Relaxed surfaces of NaFeO2 (P41212)

Miller indices refer to the conventional cell with roughly a = 5.6 Å, c = 7.2 Å. A slab's termination, or an adsorbate's site, needn't be the most stable one. Unless it was free, the lattice is the bulk crystal's, which may come from another functional.

A (100) slab (8 Fe, 8 Na and 16 O atoms), relaxed in r2SCAN with the first 16 atoms held:
32
Lattice="5.5474 0 0 0 7.1502 0 0 0 24.3115" pbc="T T F"
O 4.312 3.306 10.184
Fe 1.031 0 10.413
Na 1.097 3.575 10.479
O 4.746 0.269 10.618
O 1.972 1.518 10.92
Fe 3.805 1.788 11.124
Na 3.87 5.363 11.059
O 1.538 5.632 11.354
O 4.009 2.057 12.957
Fe 1.742 5.363 13.187
Na 1.677 1.788 13.252
O 3.575 5.093 13.391
O 0.802 3.845 13.694
Na 4.451 0 13.833
Fe 4.516 3.575 13.898
O 1.236 6.881 14.128
O 3.975 2.052 7.474
Na 1.756 1.85 7.589
O 3.602 5.132 7.955
Fe 1.832 5.317 7.96
O 0.822 3.848 8.171
Na 4.451 0.066 8.253
Fe 4.496 3.513 8.317
O 1.233 6.931 8.541
O 4.314 3.356 15.771
Fe 1.051 7.088 15.995
O 4.725 0.273 16.141
Na 1.097 3.641 16.058
O 1.946 1.556 16.357
Fe 3.716 1.742 16.352
Na 3.791 5.425 16.722
O 1.572 5.627 16.838

A (101) slab (12 Fe, 12 Na and 24 O atoms), relaxed in r2SCAN with the first 16 atoms held:
48
Lattice="5.5474 0 0 0 9.0498 0 0 0 27.5103" pbc="T T F"
Na 4.451 2.921 11.793
O 1.236 2.527 11.861
Na 1.677 4.689 12.43
O 4.009 5.083 12.362
Na 3.87 8.858 12.889
O 1.538 8.89 13.287
Fe 1.031 1.617 13.474
O 4.746 1.704 13.801
Fe 4.516 5.706 14.036
O 0.802 6.044 14.04
O 3.575 7.216 14.566
Fe 1.742 7.554 14.57
O 1.972 2.505 14.805
Fe 3.805 2.593 15.132
O 4.312 4.369 15.319
Na 1.097 4.401 15.717
Na 4.408 6.605 7.623
O 1.156 6.266 7.798
Na 1.696 8.468 7.926
O 3.923 8.7 7.962
Na 3.959 3.076 8.566
O 1.563 3.394 8.977
Fe 1.05 5.119 9.061
O 4.763 5.058 9.348
Fe 4.471 0.082 9.605
O 0.758 0.478 9.677
O 3.544 1.592 10.229
Fe 1.724 1.96 10.173
O 1.999 5.858 10.426
Fe 3.847 5.971 10.727
O 4.317 7.742 10.894
Na 1.143 7.857 11.234
Na 4.512 8.641 16.034
O 1.253 8.188 16.245
Na 1.659 1.294 16.822
O 4.022 1.7 16.776
Na 3.933 5.472 17.308
O 1.442 5.503 17.675
Fe 0.979 7.29 17.853
O 4.683 7.437 18.062
Fe 4.472 2.294 18.498
O 0.785 2.538 18.568
Fe 1.809 4.031 18.681
O 3.578 3.841 18.898
Fe 3.637 8.442 19.141
O 1.85 8.209 19.2
O 4.244 0.965 19.787
Na 0.976 0.941 20.192

A (201) slab (16 Fe, 16 Na and 32 O atoms, net moment 0.1 μB), relaxed in r2SCAN with the first 26 atoms held:
64
Lattice="5.5474 0 0 0 15.3386 0 0 0 24.6547" pbc="T T F"
O 4.746 13.137 10.328
O 1.538 11.204 10.368
Na 4.451 5.056 10.642
O 4.009 7.291 10.57
Na 1.677 6.933 10.748
O 1.236 4.699 10.82
O 4.312 0.786 11.022
O 1.972 14.191 11.062
Fe 3.805 14.369 11.35
Na 1.097 0.93 11.394
O 0.802 8.691 11.903
Fe 4.516 8.366 11.996
Fe 1.742 10.29 11.98
O 3.575 9.965 12.073
Na 3.87 2.387 12.582
Fe 1.031 4.287 12.626
O 4.746 4.464 12.914
O 1.538 2.531 12.954
Na 4.451 11.723 13.228
O 4.009 13.957 13.156
Na 1.677 13.599 13.334
O 1.236 11.365 13.406
O 1.972 5.519 13.648
O 4.312 7.452 13.608
Fe 3.805 5.696 13.936
Na 1.097 7.596 13.98
Na 3.892 4.321 7.456
O 1.582 4.564 7.774
Fe 0.954 6.254 7.788
O 4.716 6.39 7.819
O 3.95 0.666 8.077
Na 4.442 13.849 8.127
Na 1.726 0.352 8.184
O 1.196 13.496 8.366
O 1.959 7.568 8.492
O 4.373 9.454 8.512
Na 1.057 9.693 8.657
Fe 3.837 7.789 8.754
Fe 4.503 1.677 9.401
O 0.784 2.046 9.372
Fe 1.744 3.614 9.386
O 3.578 3.299 9.482
Na 3.907 11.011 10.003
Fe 1.034 12.978 10.016
O 0.812 0.011 14.461
O 3.585 1.297 14.597
Fe 1.739 1.643 14.591
Fe 4.531 15.068 14.569
Na 3.885 9.157 15.133
Fe 1.029 11.017 15.219
O 4.73 11.214 15.466
O 1.496 9.257 15.566
O 4.02 5.196 15.76
Na 4.538 2.903 15.857
Na 1.684 4.747 15.926
O 1.203 2.599 15.992
O 1.925 12.368 16.138
Fe 3.715 12.531 16.174
O 4.361 14.194 16.241
Na 1.129 14.493 16.55
Fe 4.608 6.503 16.874
Fe 1.855 8.027 16.873
O 0.838 6.546 17.105
O 3.637 7.974 17.174

A (302) slab (28 Fe, 28 Na and 56 O atoms), relaxed in r2SCAN with the first 48 atoms held:
112
Lattice="5.5474 0 0 0 24.1499 0 0 0 26.6227" pbc="T T F"
O 4.009 6.535 10.862
Fe 1.031 12.228 10.943
Fe 1.742 18.266 10.943
Na 1.097 0.123 11.001
Na 1.677 6.161 11.001
O 3.575 17.932 11
O 1.538 10.448 11.081
O 4.746 12.374 11.248
O 1.972 13.344 12.09
Na 3.87 1.444 12.337
O 0.802 7.785 12.338
O 4.312 15.27 12.257
Na 4.451 19.557 12.337
Fe 4.516 7.452 12.395
Fe 3.805 13.489 12.395
O 1.236 19.182 12.476
O 4.009 21.786 12.505
Fe 1.031 3.329 12.585
O 3.575 9.033 12.643
Fe 1.742 9.366 12.585
Na 1.097 15.374 12.643
Na 1.677 21.411 12.643
O 1.538 1.548 12.723
O 4.746 3.474 12.89
O 1.972 4.444 13.733
O 4.312 6.37 13.9
Fe 3.805 4.59 14.038
Na 4.451 10.657 13.98
Na 3.87 16.695 13.98
Fe 4.516 22.702 14.038
O 0.802 23.035 13.98
O 1.236 10.282 14.118
O 4.009 12.886 14.147
Fe 1.742 0.467 14.227
Fe 1.031 18.579 14.227
O 3.575 0.133 14.285
Na 1.097 6.474 14.285
Na 1.677 12.512 14.285
O 1.538 16.798 14.366
O 4.746 18.725 14.533
O 1.972 19.695 15.375
O 4.312 21.621 15.542
Na 4.451 1.758 15.622
Na 3.87 7.795 15.622
O 0.802 14.136 15.623
Fe 4.516 13.803 15.68
Fe 3.805 19.84 15.68
O 1.236 1.383 15.76
Na 3.922 3.828 7.489
Na 1.719 0.136 7.601
O 3.945 0.386 7.561
Na 4.436 22.417 7.558
O 1.605 4.092 7.794
O 1.174 22.084 7.813
Fe 0.964 5.767 7.989
O 4.725 5.886 8.048
O 1.966 7.011 8.817
O 4.378 8.884 9.041
Fe 4.487 1.097 9.106
Fe 3.844 7.201 9.103
Na 4.456 13.317 9.137
Na 3.93 19.14 9.131
O 0.776 1.464 9.153
Na 1.062 9.104 9.218
Fe 1.739 3.014 9.327
O 3.957 15.462 9.297
Fe 1.048 21.193 9.263
O 1.202 12.917 9.36
Na 1.737 15.125 9.404
O 3.558 2.685 9.467
O 1.549 19.485 9.521
O 4.758 21.206 9.539
O 1.985 22.18 10.467
O 4.307 24.111 10.614
Na 4.431 4.331 10.718
Na 3.911 10.283 10.688
Fe 4.505 16.325 10.732
O 0.787 16.709 10.731
Fe 3.835 22.344 10.733
O 1.212 3.966 10.843
O 4.011 3.997 15.821
Na 1.133 21.732 15.832
Na 1.635 3.613 15.916
Fe 1.005 9.726 15.875
O 3.577 15.37 15.868
Fe 1.737 15.737 15.899
O 1.473 7.94 16.028
O 4.703 9.86 16.134
O 1.9 10.945 16.962
Fe 3.694 11.092 16.99
O 4.346 12.739 17.234
Fe 1.797 6.648 17.272
Na 4.536 16.847 17.277
Na 3.881 23.087 17.284
Fe 4.464 4.894 17.403
O 0.777 5.156 17.418
O 1.204 16.552 17.382
O 4.021 19.138 17.43
Fe 1.002 0.758 17.513
O 3.564 6.484 17.516
Na 1.113 13.013 17.581
Na 1.68 18.688 17.565
O 1.468 23.113 17.638
O 4.711 0.944 17.759
Fe 3.661 2.138 18.629
O 1.875 1.914 18.662
Fe 4.597 20.284 18.718
Fe 1.809 21.781 18.846
O 4.255 3.815 18.914
O 0.818 20.277 19.008
O 3.59 21.697 19.153
Na 0.995 3.86 19.294

A (201) slab (32 Fe, 32 Na and 64 O atoms), relaxed in r2SCAN with the first 52 atoms held:
128
Lattice="5.5474 0 0 0 30.6772 0 0 0 25.3332" pbc="T T F"
Fe 1.031 4.287 10.719
Fe 1.031 19.626 10.719
O 1.538 2.531 11.047
O 4.746 4.464 11.007
O 1.538 17.87 11.047
O 4.746 19.803 11.007
O 4.009 13.957 11.249
O 4.009 29.296 11.249
Na 4.451 11.723 11.321
Na 4.451 27.061 11.321
Na 1.677 13.599 11.426
Na 1.677 28.938 11.426
O 1.236 11.365 11.499
O 1.236 26.703 11.499
O 1.972 5.519 11.74
O 4.312 7.452 11.7
O 1.972 20.858 11.74
O 4.312 22.79 11.7
Fe 3.805 5.696 12.028
Fe 3.805 21.035 12.028
Na 1.097 7.596 12.073
Na 1.097 22.935 12.073
O 0.802 0.019 12.582
O 0.802 15.357 12.582
Fe 1.742 1.617 12.658
Fe 4.516 15.032 12.675
Fe 1.742 16.956 12.658
Fe 4.516 30.371 12.675
O 3.575 1.292 12.751
O 3.575 16.631 12.751
Na 3.87 9.053 13.26
Fe 1.031 10.953 13.305
Na 3.87 24.392 13.26
Fe 1.031 26.292 13.305
O 1.538 9.198 13.633
O 4.746 11.13 13.593
O 1.538 24.536 13.633
O 4.746 26.469 13.593
O 4.009 5.285 13.835
O 4.009 20.623 13.835
Na 4.451 3.05 13.907
Na 4.451 18.389 13.907
Na 1.677 4.927 14.012
Na 1.677 20.265 14.012
O 1.236 2.692 14.084
O 1.236 18.031 14.084
O 1.972 12.185 14.326
O 4.312 14.118 14.286
O 1.972 27.524 14.326
O 4.312 29.457 14.286
Fe 3.805 12.362 14.614
Fe 3.805 27.701 14.614
O 0.841 2.025 7.489
O 3.599 3.449 7.498
Fe 4.606 1.976 7.805
Fe 1.829 3.486 7.767
Na 3.897 10.977 8.137
Na 3.893 26.203 8.102
O 1.58 26.48 8.417
O 1.584 11.226 8.452
Fe 0.956 12.914 8.468
O 4.718 13.052 8.499
Fe 0.94 28.146 8.478
O 4.697 28.317 8.506
Na 4.447 5.208 8.737
O 3.97 7.353 8.708
O 3.963 22.68 8.716
Na 1.755 7.077 8.82
Na 4.461 20.529 8.805
O 1.247 4.785 8.895
Na 1.744 22.341 8.866
O 4.263 0.749 9.117
O 1.205 20.14 9.072
O 1.96 14.231 9.17
O 4.373 16.119 9.189
O 1.957 29.458 9.191
Na 1.057 16.356 9.328
Fe 3.838 14.452 9.431
Fe 3.802 29.659 9.438
Na 1.127 0.841 9.51
O 0.8 8.703 10.047
Fe 4.508 8.347 10.068
Fe 1.749 10.277 10.067
Fe 4.509 23.673 10.071
O 0.798 24.032 10.058
Fe 1.753 25.595 10.08
O 3.581 9.972 10.17
O 3.585 25.306 10.175
Na 3.904 17.677 10.675
Na 3.927 2.365 10.772
Na 1.154 14.285 14.561
Na 1.13 29.65 14.658
O 0.807 6.678 15.163
O 0.811 22.021 15.158
Fe 4.523 6.372 15.266
O 3.573 7.946 15.286
Fe 1.734 8.302 15.265
Fe 4.526 21.731 15.253
O 3.572 23.295 15.275
Fe 1.736 23.654 15.263
Na 3.901 15.808 15.823
Fe 1.064 2.197 15.903
Fe 1.029 17.667 15.896
Na 3.831 0.294 16.005
O 1.599 0.53 16.144
O 4.731 17.868 16.143
O 4.734 2.418 16.163
O 1.49 15.9 16.216
O 3.979 27.186 16.261
O 4.021 11.865 16.438
Na 4.529 9.573 16.513
Na 4.518 24.986 16.468
Na 1.687 26.798 16.528
O 1.196 9.297 16.625
Na 1.673 11.441 16.596
O 1.189 24.647 16.617
O 1.945 3.598 16.834
O 1.924 19.01 16.827
Fe 3.73 3.735 16.865
O 4.358 5.424 16.881
Fe 3.713 19.18 16.856
O 4.354 20.847 16.917
Na 1.123 5.672 17.197
Na 1.12 21.124 17.231
Fe 1.832 14.673 17.528
Fe 4.603 13.163 17.567
O 0.825 13.2 17.836
O 3.614 14.625 17.844
